Relaxed surfaces of Ni6RuZn (P4/mmm)

Miller indices refer to the conventional cell with roughly a = 3.6 Å, c = 7.1 Å. A slab's termination, or an adsorbate's site, needn't be the most stable one. Unless it was free, the lattice is the bulk crystal's, which may come from another functional.

A (001) slab (12 Ni, 2 Ru and 2 Zn atoms, net moment 11.5 μB), relaxed in r2SCAN with the first 8 atoms held:
16
Lattice="3.5773 0 0 0 3.5773 0 0 0 26.7805" pbc="T T F"
Ni 1.789 0 10.762
Ni 0 1.789 10.762
Ni 0 0 12.514
Zn 1.789 1.789 12.514
Ni 1.789 0 14.266
Ni 0 1.789 14.266
Ni 0 0 16.042
Ru 1.789 1.789 16.042
Ni 1.789 0 7.264
Ni 0 1.789 7.264
Ni 0 0 8.987
Ru 1.789 1.789 8.96
Ni 1.789 0 17.827
Ni 0 1.789 17.827
Ni 0 0 19.452
Zn 1.789 1.789 19.625

A (112) slab (30 Ni, 5 Ru and 5 Zn atoms, net moment 29 μB), relaxed in r2SCAN:
40
Lattice="5.0591 0 0 0 8.6826 0 0 0 22.6568" pbc="T T F"
Zn 2.53 2.851 7.127
Ni 1.249 5.02 7.24
Ni 3.81 5.02 7.24
Ru 0 7.224 7.236
Ni 2.53 7.212 7.24
Ni 1.274 0.695 7.293
Ni 3.785 0.695 7.293
Ni 0 2.852 7.309
Ni 0 5.727 9.244
Ru 2.53 5.741 9.241
Zn 0 1.387 9.307
Ni 2.53 1.402 9.286
Ni 1.273 3.542 9.271
Ni 3.786 3.542 9.271
Ni 1.257 7.912 9.276
Ni 3.802 7.912 9.276
Ni 1.266 2.088 11.335
Ni 3.793 2.088 11.335
Ru 0 4.261 11.328
Ni 2.53 4.261 11.328
Ni 1.266 6.434 11.321
Ni 3.793 6.434 11.321
Ni 0 8.602 11.328
Zn 2.53 8.602 11.328
Zn 0 7.135 13.349
Ni 1.257 0.61 13.381
Ni 3.802 0.61 13.381
Ni 0 2.795 13.413
Ru 2.53 2.781 13.416
Ni 1.273 4.98 13.386
Ni 3.786 4.98 13.386
Ni 2.53 7.12 13.371
Ni 0 5.67 15.348
Ru 0 1.298 15.421
Ni 2.53 1.31 15.417
Ni 1.249 3.502 15.417
Ni 3.81 3.502 15.417
Ni 1.274 7.827 15.363
Ni 3.785 7.827 15.363
Zn 2.53 5.671 15.53

A (113) slab (72 Ni, 12 Ru and 12 Zn atoms, net moment 69.5 μB), relaxed in r2SCAN:
96
Lattice="5.0591 0 0 0 20.7249 0 0 0 24.7551" pbc="T T F"
Zn 2.53 2.464 7.265
Ni 0 2.57 7.365
Ni 1.255 4.584 7.698
Ni 3.804 4.584 7.698
Ni 1.282 14.955 7.705
Ni 3.777 14.955 7.705
Ru 0 6.713 8.129
Ni 2.53 6.692 8.144
Ni 0 17.036 8.096
Ru 2.53 17.061 8.093
Ni 1.26 19.135 8.541
Ni 3.799 19.135 8.541
Ni 1.273 8.796 8.598
Ni 3.786 8.796 8.598
Zn 0 0.53 8.786
Zn 2.53 10.926 8.828
Ni 2.53 0.531 8.906
Ni 0 10.891 9.019
Ni 1.257 13 9.35
Ni 3.802 13 9.35
Ni 1.262 2.659 9.39
Ni 3.797 2.659 9.39
Ni 0 4.828 9.808
Ru 2.53 4.831 9.814
Ru 0 15.139 9.764
Ni 2.53 15.151 9.757
Ni 1.27 17.302 10.217
Ni 3.79 17.302 10.217
Ni 1.256 6.953 10.263
Ni 3.803 6.953 10.263
Ni 0 19.439 10.634
Zn 2.53 19.433 10.641
Zn 0 9.062 10.704
Ni 2.53 9.074 10.685
Ni 1.255 0.824 11.04
Ni 3.804 0.824 11.04
Ni 1.276 11.179 11.079
Ni 3.783 11.179 11.079
Ru 0 2.969 11.544
Ni 2.53 2.959 11.545
Ni 0 13.305 11.522
Ru 2.53 13.323 11.497
Ni 1.262 15.448 11.933
Ni 3.797 15.448 11.933
Ni 1.263 5.09 11.982
Ni 3.796 5.09 11.982
Ni 2.53 17.568 12.346
Ni 0 7.21 12.409
Zn 2.53 7.208 12.401
Zn 0 17.57 12.354
Ni 1.267 9.33 12.822
Ni 3.792 9.33 12.822
Ni 1.266 19.688 12.773
Ni 3.793 19.688 12.773
Ni 0 1.094 13.21
Ru 2.53 1.084 13.211
Ni 2.53 11.473 13.233
Ru 0 11.455 13.259
Ni 1.275 3.229 13.715
Ni 3.784 3.229 13.715
Ni 1.254 13.599 13.677
Ni 3.805 13.599 13.677
Zn 0 5.345 14.114
Ni 2.53 5.339 14.121
Ni 0 15.704 14.07
Zn 2.53 15.716 14.051
Ni 1.26 7.476 14.538
Ni 3.799 7.476 14.538
Ni 1.273 17.826 14.493
Ni 3.786 17.826 14.493
Ru 0 19.947 14.942
Ni 2.53 19.95 14.947
Ni 0 9.627 14.998
Ru 2.53 9.639 14.991
Ni 1.268 1.394 15.365
Ni 3.791 1.394 15.365
Ni 1.272 11.778 15.405
Ni 3.787 11.778 15.405
Ni 2.53 13.887 15.736
Ni 0 3.522 15.85
Zn 0 13.852 15.927
Zn 2.53 3.523 15.969
Ni 1.27 5.644 16.214
Ni 3.789 5.644 16.214
Ni 1.257 15.982 16.157
Ni 3.802 15.982 16.157
Ni 0 18.086 16.611
Ru 2.53 18.065 16.626
Ru 0 7.717 16.662
Ni 2.53 7.742 16.659
Ni 1.247 9.823 17.05
Ni 3.812 9.823 17.05
Ni 1.275 20.194 17.057
Ni 3.784 20.194 17.057
Ni 2.53 1.483 17.39
Zn 0 1.589 17.49

A (111) slab (30 Ni, 5 Ru and 5 Zn atoms, net moment 29.1 μB), relaxed in r2SCAN with the first 16 atoms held:
40
Lattice="5.0591 0 0 2.5295 7.4962 0 0 0 25.7345" pbc="T T F"
Ni 2.53 2.468 10.782
Zn 5.059 2.468 10.782
Ni 1.265 0.391 11.381
Ni 3.794 0.391 11.381
Ni 2.53 5.789 11.972
Ru 5.059 5.789 11.972
Ni 1.265 3.691 12.564
Ni 3.794 3.691 12.564
Zn 2.53 1.614 13.163
Ni 5.059 1.614 13.163
Ni 3.794 7.034 13.762
Ni 6.324 7.034 13.762
Ru 2.53 4.935 14.353
Ni 5.059 4.935 14.353
Ni 1.265 2.837 14.945
Ni 3.794 2.837 14.945
Ru 2.53 -0.001 7.284
Ni 2.53 7.46 7.308
Ni 3.811 5.414 7.851
Ni 6.307 5.414 7.851
Zn 2.53 3.296 8.267
Ni 5.059 3.345 8.453
Ni 1.269 1.29 8.977
Ni 3.79 1.29 8.977
Ru 2.53 6.678 9.581
Ni 5.059 6.658 9.584
Ni 3.785 4.537 10.18
Ni 6.333 4.537 10.18
Ni 2.53 0.757 15.55
Zn 5.059 0.772 15.511
Ni 3.808 6.187 16.119
Ni 6.31 6.187 16.119
Ni 2.53 4.05 16.766
Ru 5.059 4.036 16.768
Ni 1.268 1.983 17.28
Ni 3.791 1.983 17.28
Ni 2.53 7.415 17.809
Zn 5.059 7.474 18.011
Ni 3.774 5.389 18.357
Ni 6.344 5.389 18.357
